Relaxed structures: amorphous SiO2/HfO2 with an oxide layer of 75% Sc and 25% Dy

Each slab has the added oxide between SiO2 below and HfO2 above. Learned potentials melted, quenched and relaxed it. DFT then relaxed only its middle, for up to 12 steps.

A slab (Dy2Hf24O108Sc6Si24), relaxed in r2SCAN:
164
Lattice="10.5 0 0 0 10.5 0 0 0 29" pbc="T T F"
O 4.816 9.271 5.339
O 5.303 1.534 5.465
O 7.318 10.379 5.55
O 2.946 6.941 5.562
O 1.127 8.597 5.653
O 5.71 4.229 5.766
Si 5.718 0.02 5.912
O 1.994 0.681 5.982
O 5.503 6.865 6.047
O 0.053 6.23 6.129
Si 4.252 7.87 6.054
Si 1.434 7.113 6.247
Si 5.011 2.874 6.347
O 3.381 3.003 6.313
O 7.854 5.862 6.264
O 9.991 10.393 6.256
O 0.699 2.908 6.422
O 8.59 2.023 6.539
Si 1.025 9.971 6.481
Si 8.499 0.38 6.562
Si 6.28 5.552 6.553
Si 2.096 2.129 6.738
Si 9.253 5.872 7.097
Si 9.8 2.844 7.269
O 5.594 0.103 7.535
O 3.852 8.416 7.521
O 9.397 4.352 7.635
O 5.571 2.79 7.891
O 1.685 7.072 7.867
O 1.512 9.627 8.011
O 8.112 10.235 8.005
O 6.005 5.307 8.154
O 2.183 1.842 8.342
O 9.069 6.907 8.36
Si 2.499 8.381 8.403
O 10.091 1.973 8.606
Si 6.66 10.375 8.717
Si 5.738 3.947 9.03
O 4.097 4.259 9.293
O 6.916 8.719 9.271
Si 1.021 2.067 9.44
Si 8.238 7.755 9.559
O 6.468 0.764 10.029
O 2.815 8.217 9.955
O 1.556 3.433 10.145
O 9.455 8.632 10.297
Si 2.979 4.184 10.447
O 6.358 3.685 10.465
O 0.754 0.975 10.6
O 7.814 6.624 10.672
O 2.491 5.665 10.884
Si 2.561 7.257 11.255
O 8.656 1.279 11.398
Si 7.092 0.815 11.56
O 3.843 3.326 11.581
Si 10.186 0.997 11.811
Si 5.46 3.339 11.825
O 1.087 7.759 11.805
Si 10.134 8.461 11.76
O 6.176 1.961 12.316
Si 7.934 6.541 12.305
O 3.736 7.416 12.304
O 7.038 9.974 12.393
O 10.344 9.975 12.494
O 9.114 7.637 12.703
O 0.197 2.135 12.844
O 8.296 5.093 12.919
O 5.681 4.418 12.984
O 6.593 7.095 13.046
Sc 4.644 6.319 13.655
Sc 6.711 8.96 14.045
Si 10.351 2.648 14.365
Hf 7.287 4.162 14.411
O 8.723 2.552 14.472
O 2.893 6.508 14.826
Dy 0.859 9.964 14.822
O 6.013 0.243 15.084
O 0.47 3.989 15.068
O 5.3 7.822 15.052
O 3.029 9.94 15.066
O 0.743 1.591 15.242
O 5.575 5.123 15.298
O 10.475 7.982 15.359
O 7.827 8.034 15.539
O 8.129 5.395 15.726
O 8.999 10.166 15.707
O 3.676 2.573 15.903
Dy 1.017 6.024 15.892
Sc 7.594 1.119 15.992
Hf 4.242 0.648 16.057
Sc 3.564 7.906 16.064
Si 9.218 8.6 16.23
O 7.081 3.045 16.306
Hf 6.519 6.675 16.334
Hf 1.535 2.798 16.808
Sc 4.494 4.329 16.905
O 0.696 10.027 16.979
O 2.433 4.561 17.061
O 9.783 2.488 17.374
O 4.524 6.461 17.358
O 2.085 7.522 17.405
O 3.965 9.545 17.414
Hf 8.459 4.214 17.479
O 6.293 0.746 17.66
O 2.737 1.175 17.682
O 10.041 5.463 17.673
O 9.354 8.145 17.778
O 6.629 5.169 17.858
O 6.633 7.961 18.01
Hf 1.894 9.62 18.315
O 4.745 3.023 18.713
Sc 5.472 9.48 18.68
O 1.289 2.881 18.911
O 8.102 3.114 19.214
Hf 2.893 6.74 19.215
Hf 10.068 6.859 19.199
Hf 9.876 1.722 19.265
Hf 6.459 1.933 19.281
Hf 6.141 6.528 19.315
Hf 3.09 2.118 19.406
O 4.487 8.06 19.602
O 1.215 8.215 19.578
O 1.047 0.466 19.725
O 8.177 0.596 19.705
O 4.658 0.604 19.793
O 4.47 5.479 19.828
O 1.213 5.69 19.785
O 8.181 6.05 19.763
O 2.877 1.673 21.398
O 6.373 1.669 21.4
O 9.878 1.668 21.404
O 2.879 6.923 21.406
O 6.375 6.919 21.409
O 9.874 6.918 21.409
O 2.872 4.396 21.601
O 6.373 4.395 21.6
O 9.878 4.392 21.6
O 2.873 9.647 21.604
O 6.376 9.642 21.599
O 9.874 9.643 21.596
Hf 1.123 0.259 21.885
Hf 4.626 0.257 21.887
Hf 8.124 0.258 21.886
Hf 1.125 5.507 21.893
Hf 4.624 5.509 21.894
Hf 8.127 5.508 21.891
Hf 2.874 2.92 22.986
Hf 6.373 2.921 22.984
Hf 9.875 2.922 22.987
Hf 2.874 8.173 22.99
Hf 6.376 8.171 22.991
Hf 9.875 8.175 22.988
O 1.132 1.627 23.359
O 4.626 1.627 23.358
O 8.118 1.63 23.356
O 1.123 4.067 23.419
O 4.62 4.067 23.414
O 8.126 4.069 23.411
O 1.131 6.879 23.362
O 4.625 6.876 23.368
O 8.127 6.878 23.364
O 1.12 9.32 23.413
O 4.626 9.316 23.412
O 8.126 9.32 23.412

A slab (Dy2Hf24O108Sc6Si24), relaxed in r2SCAN:
164
Lattice="10.5 0 0 0 10.5 0 0 0 29" pbc="T T F"
O 3.835 1.949 5.318
O 5.42 7.312 5.316
O 4.566 9.791 5.4
O 7.179 9.641 5.478
O 4.214 4.76 5.565
O 2.009 0.063 5.751
O 0.617 8.298 5.808
O 9.753 10.49 5.809
O 0.619 5.64 5.944
O 2.869 7.014 5.855
Si 5.799 8.831 5.883
Si 3.579 0.453 5.961
Si 4.319 6.324 6.06
O 7.817 1.751 6.167
Si 3.627 3.347 6.163
Si 8.202 0.136 6.29
O 2.006 3.444 6.341
Si 0.658 9.84 6.306
Si 1.352 7.005 6.404
O 9.778 3.491 6.452
Si 0.667 4.243 6.774
Si 8.435 2.931 7.152
O 3.978 0.544 7.539
O 5.976 8.555 7.476
O 4.425 3.103 7.559
O 7.401 4.099 7.675
O 4.625 6.351 7.663
O 0.725 9.852 7.915
O 8.092 10.269 7.884
O 1.272 7.04 8.037
Si 4.677 1.736 8.398
O 0.771 4.534 8.372
O 8.822 2.155 8.518
Si 5.634 7.336 8.489
O 6.238 1.427 8.722
Si 7.788 0.97 8.933
O 6.863 6.361 8.938
Si 7.016 4.746 9.126
Si 1.089 5.917 9.188
Si 1.102 10.094 9.443
O 1.352 1.193 9.648
O 3.902 1.835 9.816
O 5.596 4.329 9.85
O 5.122 8.016 9.864
O 2.36 9.254 9.913
O 10.223 6.322 10.016
O 8.104 4.216 10.237
O 2.283 5.82 10.277
O 7.942 0.567 10.477
Si 2.435 2.005 10.521
O 10.347 9.74 10.463
O 1.84 3.465 10.712
Si 5.436 4.804 11.41
Si 5.765 7.8 11.368
O 7.147 8.685 11.425
Si 2.284 4.744 11.636
O 6.115 6.258 11.583
Si 10.063 6.359 11.607
Dy 3.35 9.741 11.68
Si 7.533 10.214 11.768
Si 8.09 4.14 11.879
O 3.929 4.775 11.922
O 2.736 1.374 11.988
Si 10.337 9.353 12.022
O 9.945 7.815 12.231
O 6.514 3.942 12.316
O 0.869 5.593 12.269
O 8.802 5.582 12.25
O 6.231 0.439 12.434
O 4.694 8.289 12.411
O 1.281 9.574 12.731
O 8.946 10.1 12.72
O 8.99 3.15 12.779
O 2.079 3.849 13.196
Sc 0.142 4.058 13.596
Si 5.523 0.363 13.941
O 3.958 10.379 13.88
Dy 2.937 2.055 14.081
O 5.174 1.96 14.373
Sc 1.937 9.327 14.735
O 6.617 10.071 14.791
Sc 8.555 9.691 15.004
O 0.036 2.656 15.097
O 9.797 5.251 15.063
O 10.486 8.549 15.055
O 1.836 0.675 15.325
Sc 8.743 3.395 15.593
O 7.304 1.994 15.835
Hf 5.664 3.24 15.898
Hf 9.835 6.942 16.041
O 7.085 4.606 16.082
O 8.142 8.085 16.137
O 2.842 8.297 16.06
O 3.742 3.547 16.366
O 9.149 0.362 16.503
Sc 0.538 1.282 16.595
O 0.728 6.721 17.527
Hf 7.7 1.215 17.718
O 8.853 3.117 17.651
O 1.086 2.883 17.785
O 8.776 6.282 17.819
O 1.112 9.878 17.777
O 6.172 2.868 17.876
Sc 2.534 4.391 17.852
Hf 2.312 8.11 17.883
O 6.63 9.919 17.888
O 6.201 6.384 17.973
O 3.252 6.273 18.05
Hf 7.479 8.019 18.088
Hf 7.533 4.688 18.25
O 4.025 1.02 19.077
O 9.231 1.058 19.052
O 3.96 8.421 19.083
O 9.134 8.402 19.145
O 3.864 4.304 19.327
Hf 10.35 2.925 19.353
Hf 4.786 6.331 19.355
Hf 10.276 6.368 19.378
Hf 0.026 9.982 19.417
Hf 5.215 9.968 19.422
Hf 4.976 2.675 19.501
O 9.067 4.643 19.652
O 1.099 4.749 19.712
O 1.128 8.08 19.845
O 6.509 1.187 19.87
O 6.315 4.646 19.877
O 6.374 8.135 19.879
O 1.041 1.216 19.965
O 5.213 2.917 21.514
O 10.468 2.901 21.516
O 5.217 6.407 21.515
O 10.472 6.404 21.517
O 5.215 9.905 21.507
O 10.465 9.91 21.51
O 2.492 2.911 21.714
O 7.742 2.911 21.709
O 2.495 6.408 21.71
O 7.747 6.405 21.704
O 2.492 9.91 21.702
O 7.739 9.906 21.713
Hf 1.377 1.159 21.996
Hf 6.629 1.159 21.996
Hf 1.379 4.66 22.002
Hf 6.626 4.66 21.999
Hf 1.379 8.16 21.994
Hf 6.628 8.154 21.995
Hf 3.963 2.911 23.1
Hf 9.213 2.906 23.098
Hf 3.964 6.41 23.1
Hf 9.212 6.405 23.097
Hf 3.963 9.909 23.09
Hf 9.215 9.906 23.095
O 0.006 1.154 23.47
O 2.816 1.158 23.521
O 5.255 1.161 23.463
O 8.066 1.16 23.523
O 0.006 4.655 23.471
O 2.815 4.662 23.531
O 5.257 4.662 23.474
O 8.065 4.66 23.526
O 0.006 8.161 23.464
O 2.816 8.163 23.521
O 5.257 8.16 23.467
O 8.066 8.152 23.523

A slab (Dy2Hf24O108Sc6Si24), relaxed in r2SCAN:
164
Lattice="10.5 0 0 0 10.5 0 0 0 29" pbc="T T F"
O 3.696 0.195 5.301
O 1.957 2.213 5.339
O 0.95 10.071 5.388
O 6.264 9.827 5.502
O 7.103 7.134 5.675
O 8.821 9.131 5.684
Si 2.177 0.62 5.761
O 6.562 4.452 5.769
O 9.173 5.46 5.765
O 1.336 4.87 5.855
O 0.394 7.495 6.016
O 3.919 3.954 6.114
Si 7.304 8.705 6.13
Si 5.102 0.3 6.158
Si 2.313 3.588 6.205
Si 7.601 5.665 6.212
Si 10.387 9.056 6.172
O 5.554 1.892 6.278
Si 0.138 5.901 6.366
Si 5.445 3.518 6.572
O 2.238 0.575 7.37
O 4.855 10.169 7.642
O 6.982 8.707 7.743
O 10.259 9.547 7.715
O 2.057 3.175 7.753
O 7.612 5.646 7.834
O 0.058 5.784 7.98
O 5.776 3.847 8.162
Si 1.889 1.726 8.437
O 4.657 7.613 8.547
Si 5.565 8.991 8.508
O 0.335 1.472 8.834
O 2.124 6.985 8.812
Si 6.919 4.729 8.966
Si 10.296 10.442 9.043
O 7.971 3.439 9.285
Si 0.951 5.978 9.306
O 8.734 0.593 9.373
O 2.879 1.384 9.621
Si 3.488 7.315 9.603
Si 8.023 1.947 9.962
O 5.795 9.487 10.021
O 1.683 4.723 10.095
O 6.499 1.492 10.281
O 6.535 5.463 10.321
O 0.017 6.653 10.44
O 0.305 9.778 10.41
O 3.9 6.014 10.472
O 3.279 8.604 10.553
O 3.955 3.37 10.797
Si 3.085 4.721 10.998
Si 5.832 0.24 11.052
Si 3.312 1.882 11.085
O 8.614 2.302 11.467
O 4.407 0.795 11.588
Si 6.521 5.652 11.927
O 2.053 2.015 12.047
Si 0.387 6.925 12
Si 2.88 8.546 12.129
Si 0.287 9.753 12.067
O 1.971 7.191 12.23
O 7.033 7.132 12.3
O 10.133 8.284 12.446
O 6.635 10.178 12.361
O 7.727 4.676 12.531
O 1.86 9.741 12.518
O 2.679 4.724 12.569
Si 8.066 3.09 12.758
O 5.236 5.278 12.765
O 9.961 0.347 12.866
O 10.484 5.622 12.861
O 4.203 8.47 13.027
Dy 1.058 3.406 13.224
Hf 6.137 8.409 13.459
O 6.942 2.263 13.553
Sc 8.174 0.503 13.675
O 9.338 3.255 13.747
Sc 3.997 4.771 14.2
Sc 9.105 5.281 14.181
O 7.674 9.304 14.507
O 2.478 3.537 14.896
O 6.186 7.429 15.234
O 8.942 6.822 15.42
O 5.693 4.213 15.514
O 8.223 1.205 15.616
O 4.723 1.268 15.637
O 0.043 4.752 15.556
O 3.84 6.369 15.565
Sc 6.371 2.241 15.733
O 1.535 7.601 15.694
O 3.528 9.208 15.843
O 1.138 1.322 16.018
Si 3.077 7.698 16.16
Hf 3.039 0.601 16.314
Hf 7.741 8.385 16.293
Hf 0.118 6.578 16.487
Hf 1.457 3.429 16.602
Sc 5.618 5.871 16.554
Dy 9.684 0.895 17.076
O 9.699 8.737 17.169
O 1.86 5.276 17.34
O 7.132 6.899 17.53
O 3.005 2.446 17.564
O 6.956 9.69 17.599
O 10.227 2.98 17.745
O 3.285 7.556 17.832
O 6.758 1.972 17.908
O 2.686 10.411 18.268
O 5.636 5.056 18.538
O 0.051 6.688 18.491
Hf 6.936 0.388 19.121
Hf 1.907 6.132 19.109
O 9.047 10.413 19.084
Hf 9.963 8.637 19.22
Sc 6.606 3.438 19.317
Hf 3.184 1.626 19.385
O 8.214 4.897 19.427
Hf 6.813 6.454 19.411
Hf 3.604 8.903 19.381
O 4.927 10.384 19.496
Hf 9.899 3.731 19.563
O 5.04 7.591 19.906
O 8.365 7.778 19.921
O 1.572 8.131 19.884
O 1.409 2.167 19.955
O 8.365 2.389 19.963
O 4.907 2.547 19.963
O 1.145 4.664 19.963
O 3.164 0.978 21.569
O 6.669 0.978 21.569
O 10.167 0.977 21.57
O 3.172 6.229 21.569
O 6.673 6.228 21.566
O 10.169 6.227 21.568
O 3.173 3.505 21.769
O 6.674 3.507 21.766
O 10.172 3.506 21.767
O 3.172 8.757 21.764
O 6.67 8.756 21.761
O 10.172 8.755 21.764
Hf 4.921 7.644 22.049
Hf 8.421 7.644 22.048
Hf 1.421 2.394 22.055
Hf 4.924 2.396 22.054
Hf 8.422 2.393 22.055
Hf 1.422 7.645 22.051
Hf 3.173 4.98 23.156
Hf 6.674 4.983 23.154
Hf 10.172 4.98 23.155
Hf 3.17 10.231 23.154
Hf 6.67 10.228 23.153
Hf 10.17 10.23 23.154
O 1.419 1.025 23.528
O 4.918 1.026 23.526
O 8.42 1.026 23.53
O 1.422 6.275 23.524
O 4.924 6.276 23.523
O 8.421 6.279 23.527
O 1.421 3.833 23.583
O 4.925 3.836 23.58
O 8.423 3.837 23.58
O 1.421 9.085 23.576
O 4.921 9.084 23.577
O 8.419 9.085 23.573

A slab (Dy2Hf24O108Sc6Si24), relaxed in r2SCAN:
164
Lattice="10.5 0 0 0 10.5 0 0 0 29" pbc="T T F"
O 8.274 3.358 5.283
O 6.327 1.685 5.364
O 5.627 4.313 5.598
O 10.084 5.055 5.692
O 4.597 10.316 5.724
O 1.891 0.118 5.823
Si 6.782 3.162 5.855
O 0.167 2.249 5.997
Si 9.652 3.538 6.139
O 1.067 7.062 6.145
O 9.786 10.264 6.124
O 9.02 7.674 6.164
O 7.184 9.766 6.226
Si 5.993 0.391 6.292
O 3.303 5.57 6.439
O 3.271 8.268 6.364
Si 3.222 9.884 6.444
Si 0.534 0.724 6.527
Si 10.114 6.482 6.502
Si 8.67 9.215 6.655
Si 4.653 4.762 6.864
Si 2.508 6.942 6.856
O 6.888 3.154 7.483
O 4.352 3.371 7.7
O 9.363 3.619 7.722
O 5.704 0.952 7.816
O 5.41 5.811 7.83
O 3.261 10.345 7.996
O 9.987 6.098 8.094
O 0.81 0.624 8.156
Si 5.638 2.513 8.289
O 8.748 9.251 8.276
O 2.224 7.022 8.449
Si 9.175 4.836 8.761
O 6.569 7.898 8.774
Si 2.168 0.381 9.046
O 7.698 5.417 9.025
Si 6.348 6.304 9.03
O 2.742 1.855 9.303
Si 7.854 8.68 9.476
O 2.091 4.769 9.71
O 5.576 2.844 9.876
Si 1.998 6.342 9.892
O 9.746 4.25 10.154
Sc 3.298 3.368 10.252
O 8.697 7.687 10.445
O 7.448 9.885 10.427
O 5.645 6.039 10.468
O 8.036 2.293 10.632
O 0.662 6.878 10.616
O 1.78 10.426 10.571
O 3.183 6.864 10.906
Si 9.41 3.015 11.145
Si 6.516 2.379 11.204
O 0.129 1.949 11.285
O 5.872 0.943 11.542
Si 4.406 5.982 11.507
Si 9.883 7.333 11.472
Si 1.542 1.163 11.666
O 2.771 2.197 11.925
O 3.971 4.498 11.881
Si 6.747 10.123 11.868
O 5.596 8.981 12.013
O 9.389 6.135 12.421
O 6.217 3.213 12.498
O 10.399 8.457 12.538
O 9.014 3.602 12.595
O 4.71 6.749 12.931
O 1.305 0.497 13.117
O 7.789 10.249 13.084
Si 4.773 8.385 13.238
Si 8.604 5.019 13.277
Dy 4.362 2.729 13.477
O 3.239 8.824 13.478
O 7.1 5.481 13.558
Sc 1.473 7.845 13.724
Dy 9.877 10.329 13.87
O 4.678 0.536 14.163
O 5.715 8.305 14.571
Sc 2.693 0.055 14.743
O 9.283 4.873 14.735
O 1.258 6.048 14.749
O 4.453 4.442 14.942
Hf 5.715 6.088 14.852
O 0.955 9.149 14.982
O 10.163 1.35 15.409
O 3.095 1.973 15.561
Si 0.003 5.378 15.594
Sc 5.546 10.102 15.63
O 3.887 6.815 15.832
Sc 2.806 5.116 15.935
O 0.763 4.119 16.295
O 3.716 9.722 16.291
O 6.819 6.309 16.393
O 9.991 6.416 16.715
Hf 0.071 2.267 16.989
O 5.891 1.05 17.14
Hf 3.878 2.203 17.346
Hf 3.748 7.926 17.46
O 5.716 8.92 17.533
O 8.906 3.577 17.584
O 2.89 3.908 17.579
O 5.602 3.47 17.786
O 2.185 6.413 17.833
O 8.988 8.603 17.826
O 1.912 8.912 17.794
Sc 7.154 7.5 17.877
O 9.154 1.087 17.98
O 1.634 1.341 17.951
Hf 0.338 7.663 18.02
Hf 7.331 2.308 18.073
O 4.921 6.58 18.526
O 3.933 0.988 19.019
O 7.519 6.011 19.135
Hf 5.553 10.21 19.124
Hf 9.127 4.841 19.187
Hf 2.019 4.856 19.165
Hf 5.637 4.929 19.204
Hf 8.856 10.06 19.218
Hf 2.176 10.322 19.17
O 0.141 6.237 19.392
O 7.163 0.904 19.479
O 0.407 3.666 19.591
O 3.818 9.01 19.589
O 7.394 3.579 19.706
O 7.209 8.893 19.698
O 0.278 9.285 19.655
O 3.82 4.081 19.813
O 2.065 4.912 21.332
O 5.566 4.917 21.333
O 9.057 4.917 21.334
O 2.065 10.161 21.327
O 5.566 10.165 21.329
O 9.056 10.166 21.328
O 2.068 2.386 21.523
O 5.57 2.388 21.529
O 9.068 2.39 21.526
O 2.067 7.635 21.525
O 5.568 7.638 21.529
O 9.066 7.638 21.527
Hf 0.318 3.501 21.815
Hf 3.818 3.502 21.814
Hf 7.317 3.506 21.817
Hf 0.318 8.75 21.81
Hf 3.819 8.751 21.812
Hf 7.317 8.755 21.814
Hf 2.068 0.914 22.91
Hf 5.569 0.915 22.914
Hf 9.067 0.916 22.913
Hf 2.068 6.165 22.915
Hf 5.569 6.166 22.918
Hf 9.066 6.167 22.918
O 0.319 2.062 23.339
O 3.817 2.061 23.34
O 7.319 2.063 23.341
O 0.316 4.871 23.286
O 3.818 4.87 23.288
O 7.315 4.873 23.296
O 0.318 7.313 23.34
O 3.817 7.313 23.342
O 7.319 7.314 23.343
O 0.315 10.12 23.28
O 3.817 10.12 23.283
O 7.316 10.122 23.29

A slab (Dy2Hf24O108Sc6Si24), relaxed in r2SCAN:
164
Lattice="10.5 0 0 0 10.5 0 0 0 29" pbc="T T F"
O 10.432 10.447 5.223
O 2.629 0.649 5.324
O 0.204 5.222 5.321
O 7.85 9.579 5.346
O 2.8 4.302 5.44
O 0.784 2.546 5.501
O 8.093 5.905 5.512
O 5.471 4.987 5.552
O 6.049 7.687 5.705
O 9.876 7.841 5.674
O 5.212 10.276 5.72
Si 1.084 0.961 5.804
Si 1.238 4.073 5.902
Si 9.383 9.387 5.916
O 4.524 2.376 6.036
Si 6.55 6.152 6.019
Si 9.622 6.257 6.021
Si 4.257 4.004 6.136
Si 6.425 9.243 6.104
Si 4.026 0.804 6.192
O 1.032 0.646 7.392
O 1.184 4.244 7.514
O 9.28 9.691 7.521
O 6.723 6.075 7.613
O 9.85 6.064 7.64
O 3.598 0.367 7.725
O 4.113 4.438 7.693
O 6.734 9.429 7.706
Si 2.177 0.593 8.514
Si 0.467 5.274 8.534
Si 8.024 10.09 8.469
O 7.815 1.216 8.56
O 5.628 2.714 8.839
Si 4.668 4.016 9.134
Si 6.481 6.266 9.178
O 2.251 1.865 9.49
O 1.459 6.18 9.46
O 5.586 7.541 9.527
O 1.769 9.863 9.47
Si 6.856 1.976 9.644
O 9.978 4.587 9.649
O 5.691 5.033 9.807
O 7.89 6.318 9.947
O 8.167 9.455 9.936
O 3.371 4.034 10.082
O 7.595 3.064 10.574
Si 9.118 5.574 10.606
O 3.99 9.181 10.56
O 6.513 0.772 10.809
Si 2.84 2.664 10.774
Si 2.437 9.431 10.869
Si 1.198 6.623 11.027
Si 4.981 7.987 10.969
O 10.069 6.737 11.222
O 1.767 8.062 11.332
Si 7.323 9.838 11.257
O 4.16 2.096 11.471
O 6.251 8.699 11.726
O 1.701 2.95 11.874
O 8.821 4.788 12.006
O 4.415 6.901 11.976
O 2.271 10.46 12.079
Si 8.033 3.333 12.157
O 1.584 5.683 12.279
Sc 5.63 1.687 12.639
O 8.092 9.967 12.605
O 8.939 2.19 12.719
O 6.676 3.675 12.995
O 4.66 0.063 13.195
Sc 3.384 5.945 13.416
Si 3.054 0.178 13.505
Si 1.951 3.055 13.489
Sc 10.263 5.534 13.511
Sc 9.138 0.559 13.968
O 2.399 1.588 14.025
O 3.189 3.98 13.964
O 0.23 9.909 14.035
O 0.576 3.705 14.115
O 6.833 1.095 14.263
Dy 6.427 8.988 14.309
O 7.382 6.996 14.715
O 10.207 7.082 14.703
O 2.888 9.604 14.683
O 8.829 4.703 14.777
O 2.456 7.04 14.762
Hf 6.744 5.012 14.866
O 4.856 5.805 14.937
Hf 1.084 8.712 15.225
O 8.231 9.643 15.237
Si 6.158 1.676 15.598
O 5.946 3.279 15.558
O 4.644 1.152 15.665
O 9.323 1.568 15.817
Hf 10.012 3.417 15.987
Hf 8.819 6.889 16.234
O 5.108 8.513 16.213
O 1.413 2.946 16.438
Dy 3.661 3.28 16.38
Hf 3.782 6.846 16.393
O 1.428 10.341 16.722
O 7.31 5.37 16.836
Sc 3.66 10.179 16.75
O 10.191 8.397 16.93
O 6.912 1.22 16.966
O 10.14 5.38 17.03
O 2.701 5.246 17.133
Hf 8.452 10.327 17.069
O 2.59 8.284 17.203
O 7.693 8.454 17.415
O 3.334 1.516 17.735
Hf 1.33 1.52 17.934
O 10.005 2.974 18.108
O 5.055 3.51 18.122
O 4.992 6.512 18.054
O 5.042 10.097 18.338
O 9.941 0.379 18.351
Hf 1.122 4.992 18.355
Hf 5.953 8.246 18.371
Hf 1.036 8.781 18.386
Sc 5.557 1.585 18.708
Hf 6.378 4.901 18.695
O 1.898 3.273 19.109
O 1.419 6.871 19.062
O 7.554 0.361 19.213
O 1.844 10.4 19.234
O 7.395 3.129 19.3
O 7.271 6.754 19.299
Hf 8.96 1.902 19.413
O 5.747 8.654 20.502
O 0.198 1.702 20.654
O 0.526 5.05 20.67
O 5.705 5.206 20.688
O 0.456 8.615 20.73
O 2.988 8.605 20.825
O 5.8 1.639 20.882
O 3.066 5.143 20.884
O 3.005 1.487 20.97
Hf 2.165 3.351 21.112
Hf 1.959 6.806 21.13
Hf 6.992 10.3 21.118
O 8.26 4.844 21.174
Hf 1.877 10.302 21.194
Hf 7.201 6.67 21.301
O 8.236 8.696 21.345
O 8.311 1.211 21.77
Hf 4.475 8.578 22.239
Hf 7.113 3.149 22.26
Hf 9.839 5.029 22.358
Hf 4.595 5.279 22.393
Hf 9.898 8.371 22.396
Hf 4.527 1.392 22.491
Hf 10.072 1.692 22.491
O 0.836 3.355 22.637
O 3.752 3.356 22.562
O 0.645 6.781 22.7
O 3.332 6.896 22.728
O 5.824 7.108 22.675
O 5.771 10.115 22.687
O 8.705 6.721 22.819
O 3.221 10.238 22.801
O 0.244 10.266 22.844
O 8.923 3.301 23.2
O 6.284 4.634 23.179
O 6.053 2.082 23.499

A slab (Dy2Hf24O108Sc6Si24), relaxed in r2SCAN:
164
Lattice="10.5 0 0 0 10.5 0 0 0 29" pbc="T T F"
O 8.019 7.15 5.377
O 6.321 9.27 5.482
O 5.318 6.712 5.629
O 8.17 0.663 5.832
O 4.869 4.063 5.77
O 5.598 1.404 6.004
O 0.346 6.641 6.024
Si 6.573 7.713 5.955
O 3.066 2.214 6.182
Si 6.651 0.181 6.269
O 2.818 5.676 6.275
O 0.367 1.914 6.42
Si 4.449 5.534 6.369
Si 9.285 6.987 6.415
Si 4.62 2.615 6.502
O 8.524 3.012 6.601
Si 9.27 1.555 6.697
O 1.88 10.378 6.747
Si 1.857 1.486 6.979
Si 1.638 6.504 7.026
O 9.398 8.479 7.068
O 8.886 5.684 7.298
O 2.342 7.92 7.346
O 6.735 7.722 7.575
Si 8.494 4.187 7.714
O 6.513 10.289 7.867
O 9.37 0.597 8.02
O 4.791 5.529 7.965
Si 1.972 9.331 7.981
O 4.869 2.918 8.103
Si 9.541 9.507 8.324
O 7.057 4.287 8.414
O 1.124 5.967 8.492
O 2.27 1.735 8.567
O 9.59 3.572 8.742
Si 6.81 8.898 8.685
Si 5.484 4.293 8.759
O 0.569 9.319 8.817
O 3.149 9.835 8.973
O 8.341 8.981 9.324
O 5.771 8.916 9.878
Si 1.227 6.44 10.068
Si 1.993 2.005 10.162
Si 9.724 3.033 10.28
O 5.081 4.431 10.278
O 1.969 7.926 10.321
Si 3.241 8.909 10.395
O 0.852 3.151 10.475
O 10.222 6.601 10.566
O 9.4 1.476 10.671
O 1.342 0.677 10.844
O 3.434 2.402 10.844
O 2.162 5.504 10.983
O 4.25 7.621 11.153
O 8.638 3.807 11.251
Si 5.83 8.157 11.322
Si 4.681 3.282 11.355
O 7.103 7.254 11.468
Si 10.396 0.546 11.619
Sc 9.07 7.74 11.581
O 3.475 9.987 11.563
O 6.149 2.606 11.672
O 9.774 9.576 11.756
Si 7.494 3.322 12.339
Sc 3.116 6.237 12.456
O 5.795 9.272 12.507
O 4.22 4.259 12.609
Si 4.397 10.089 12.905
O 0.065 1.171 13.113
O 6.852 4.642 13.072
O 4.652 1.057 13.411
O 8.219 2.417 13.472
O 9.524 6.982 13.464
O 0.335 4.566 13.731
Si 5.38 4.74 13.754
O 4.905 6.322 13.764
O 1.734 6.839 13.805
O 3.834 9.039 14.029
Sc 10.159 2.788 14.132
Si 0.298 6.116 14.117
Dy 8.433 0.407 14.756
O 7.216 9.006 14.801
Hf 5.445 7.906 14.947
O 5.118 3.818 14.994
Sc 4.843 1.838 15.273
Hf 8.778 7.787 15.325
O 9.98 9.317 15.263
O 10.31 6.311 15.679
Dy 2.215 9.074 15.659
O 6.673 1.15 15.782
O 9.841 1.807 15.843
O 6.835 6.669 15.763
O 3.282 0.623 15.872
O 4.086 7.774 16.346
O 4.906 2.315 17.432
O 1.531 7.621 17.355
O 8.756 7.663 17.368
O 8.517 0.03 17.524
O 1.526 10.176 17.513
Hf 10.442 1.041 17.644
O 1.622 2.235 17.61
O 1.587 5.053 17.6
O 8.629 5.064 17.607
O 5.102 5.312 17.661
Hf 6.937 6.218 17.75
O 5.035 10.241 17.723
Hf 6.615 0.95 17.793
Sc 3.244 6.346 17.791
Hf 10.441 6.31 17.825
Hf 3.288 1.042 17.904
O 10.052 2.522 18.93
O 6.956 2.625 18.883
O 6.726 7.842 18.86
Hf 5.012 3.771 19.022
Hf 8.582 9.042 19.028
Hf 1.619 3.683 19.07
Hf 1.579 8.857 19.109
Hf 8.568 3.813 19.185
O 3.35 7.77 19.172
Sc 5.01 8.936 19.214
O 10.32 7.751 19.307
O 3.366 2.566 19.371
O 3.307 5.033 19.526
O 10.302 10.306 19.467
O 10.36 5.037 19.558
O 6.833 5.074 19.57
O 3.18 10.306 19.568
O 6.917 10.312 19.57
O 1.567 3.902 21.215
O 5.062 3.904 21.218
O 8.572 3.906 21.218
O 1.562 9.153 21.21
O 5.072 9.154 21.211
O 8.567 9.156 21.21
O 1.571 1.181 21.398
O 5.065 1.182 21.404
O 8.568 1.181 21.404
O 1.568 6.428 21.408
O 5.067 6.43 21.406
O 8.565 6.43 21.406
Hf 3.317 0.064 21.689
Hf 6.817 0.065 21.692
Hf 10.319 0.062 21.691
Hf 3.317 5.311 21.701
Hf 6.816 5.314 21.698
Hf 10.316 5.311 21.701
Hf 1.569 2.646 22.797
Hf 5.066 2.647 22.799
Hf 8.57 2.647 22.797
Hf 1.567 7.897 22.795
Hf 5.068 7.899 22.795
Hf 8.567 7.901 22.795
O 3.317 1.494 23.224
O 6.817 1.5 23.22
O 10.321 1.497 23.217
O 3.313 3.937 23.174
O 6.817 3.94 23.169
O 10.322 3.94 23.175
O 3.319 6.748 23.227
O 10.315 6.75 23.223
O 6.815 6.751 23.224
O 3.315 9.188 23.157
O 6.819 9.193 23.167
O 10.316 9.191 23.166
